Relaxed structures: F-43m BeSe(110) on Pnma LaYO3(001)

3 cells of BeSe(110) on 1 of LaYO3(001), with [1-1-2] along [100]; the film is strained by −3.8% and −5.0% in the plane and +2.6% along its normal. The learned potential PET-MAD placed the film on the substrate, for up to three pairs of terminations. DFT then relaxed up to 6 Å on each side of the interface, with the rest of the substrate held and the rest of the film rigid, and the same atoms of each slab alone.

The interface (30 Be, 14 La, 42 O, 30 Se and 14 Y atoms), relaxed in r2SCAN+rVV10:
130
Lattice="6.0746 0 0 0 8.4871 0 0 0 51.2" pbc="T T F"
O 2.26 0.183 6.664
O 2.263 4.059 6.668
O 0.551 6.366 7.076
La 2.94 6.367 7.191
La 3.257 2.121 7.371
Y 0.226 4.265 7.527
Y 0.224 8.466 7.527
O 5.654 2.121 7.668
O 4.309 4.893 8.564
O 4.305 7.842 8.558
O 1.014 4.527 9.484
O 1.011 8.207 9.484
O 2.721 2.122 9.61
La 5.748 6.364 10.246
Y 3.072 4.263 10.342
Y 3.071 8.466 10.342
La 0.363 2.122 10.521
O 3.391 6.366 11.126
O 4.896 0.587 11.499
O 4.896 3.657 11.499
O 1.859 0.587 12.181
O 1.859 3.657 12.181
O 0.364 6.365 12.543
La 3.339 2.122 13.214
Y 0 0 13.307
Y 0 4.244 13.307
La 2.735 6.365 13.4
O 5.711 2.122 14.071
O 4.215 4.83 14.433
O 4.215 7.901 14.433
O 1.178 4.83 15.115
O 1.178 7.901 15.115
O 2.674 2.122 15.477
La 5.772 6.365 16.148
Y 3.037 0 16.241
Y 3.037 4.244 16.241
La 0.302 2.122 16.334
O 3.401 6.365 17.005
O 4.896 0.587 17.367
O 4.896 3.657 17.367
O 1.859 0.587 18.048
O 1.859 3.657 18.048
O 0.364 6.365 18.411
La 3.339 2.122 19.082
Y 0 0 19.175
Y 0 4.244 19.175
La 2.735 6.365 19.268
O 5.711 2.122 19.938
O 4.215 4.83 20.301
O 4.215 7.901 20.301
O 1.204 7.824 20.93
O 1.144 4.798 21.014
O 2.688 2.131 21.359
Y 3.037 4.251 22.092
La 5.832 6.367 22.092
Y 3.005 8.476 22.082
La 0.217 2.186 22.223
O 3.435 6.37 22.831
O 4.735 0.698 23.384
O 4.783 3.647 23.454
O 1.517 0.654 23.653
O 1.728 3.778 23.828
O 0.371 6.444 24.389
La 2.982 2.035 24.851
Y 5.969 0.064 25.1
La 2.827 6.234 25.139
Y 6.049 4.202 25.172
O 3.469 8.282 25.843
O 0.71 2.102 25.996
O 4.461 5.156 26.286
Be 3.701 0.047 27.392
Be 1.268 2.55 27.42
Se 1.356 4.831 27.543
Be 5.226 5.556 27.58
Se 3.531 2.186 27.667
Se 5.687 7.699 27.738
Se 2.564 7.723 29.369
Se 0.444 2.053 29.461
Se 4.452 4.885 29.534
Be 2.403 5.568 29.476
Be 4.463 2.74 29.562
Be 0.516 8.392 29.565
Be 1.424 2.734 31.329
Se 1.443 4.892 31.337
Be 3.468 8.359 31.309
Se 3.472 2.033 31.371
Be 5.465 5.57 31.36
Se 5.537 7.716 31.368
Se 0.451 2.055 33.21
Be 4.467 2.725 33.211
Se 4.501 4.884 33.21
Be 2.442 5.554 33.211
Se 2.476 7.713 33.21
Be 0.418 8.383 33.211
Se 3.488 2.055 35.079
Be 1.43 2.725 35.08
Se 1.463 4.884 35.079
Be 5.48 5.554 35.08
Se 5.513 7.713 35.079
Be 3.455 8.383 35.08
Se 0.451 2.055 36.949
Be 4.467 2.725 36.949
Se 4.501 4.884 36.949
Be 2.442 5.554 36.949
Se 2.476 7.713 36.949
Be 0.418 8.383 36.949
Se 3.488 2.055 38.818
Be 1.43 2.725 38.819
Se 1.463 4.884 38.818
Be 5.48 5.554 38.819
Se 5.513 7.713 38.818
Be 3.455 8.383 38.819
Se 0.46 2.06 40.693
Be 4.473 2.732 40.657
Se 4.51 4.889 40.693
Be 2.449 5.561 40.657
Se 2.485 7.719 40.693
Be 0.424 8.39 40.657
Se 3.485 2.056 42.515
Se 1.46 4.885 42.515
Se 5.51 7.714 42.515
Be 1.414 2.721 42.617
Be 5.464 5.551 42.617
Be 3.439 8.38 42.617
Be 0.72 0.115 43.987
Be 4.769 2.944 43.987
Be 2.744 5.773 43.987
Se 0.542 2.124 44.575
Se 4.591 4.953 44.575
Se 2.567 7.782 44.575

The strained slab of F-43m BeSe(110) alone (30 Be and 30 Se atoms), relaxed in r2SCAN+rVV10:
60
Lattice="6.0746 0 0 0 8.4871 0 0 0 30.24" pbc="T T F"
Se 3.534 2.113 6.546
Se 1.51 4.942 6.546
Se 5.559 7.771 6.546
Be 3.705 0.098 7.126
Be 1.68 2.927 7.126
Be 5.729 5.756 7.126
Be 4.413 2.715 8.505
Be 2.388 5.544 8.505
Be 0.363 8.373 8.505
Se 0.409 2.05 8.611
Se 4.458 4.879 8.611
Se 2.433 7.708 8.611
Se 3.456 2.057 10.432
Se 1.431 4.886 10.432
Se 5.481 7.715 10.432
Be 1.392 2.726 10.474
Be 5.442 5.555 10.474
Be 3.417 8.384 10.474
Se 0.404 2.05 12.314
Be 4.421 2.721 12.315
Se 4.454 4.879 12.314
Be 2.396 5.55 12.315
Se 2.429 7.708 12.314
Be 0.371 8.379 12.315
Se 3.442 2.05 14.184
Be 1.383 2.721 14.184
Se 1.417 4.879 14.184
Be 5.433 5.55 14.184
Se 5.467 7.708 14.184
Be 3.408 8.379 14.184
Se 0.404 2.05 16.053
Be 4.421 2.721 16.054
Se 4.454 4.879 16.053
Be 2.396 5.55 16.054
Se 2.429 7.708 16.053
Be 0.371 8.379 16.054
Se 3.442 2.05 17.922
Be 1.383 2.721 17.923
Se 1.417 4.879 17.922
Be 5.433 5.55 17.923
Se 5.467 7.708 17.922
Be 3.408 8.379 17.923
Se 0.413 2.056 19.797
Be 4.427 2.727 19.761
Se 4.463 4.885 19.797
Be 2.402 5.556 19.761
Se 2.438 7.714 19.797
Be 0.377 8.386 19.761
Se 3.438 2.052 21.619
Se 1.413 4.881 21.619
Se 5.463 7.71 21.619
Be 1.368 2.717 21.721
Be 5.417 5.546 21.721
Be 3.393 8.375 21.721
Be 0.673 0.11 23.092
Be 4.723 2.939 23.092
Be 2.698 5.768 23.092
Se 0.495 2.119 23.679
Se 4.545 4.949 23.679
Se 2.52 7.778 23.679
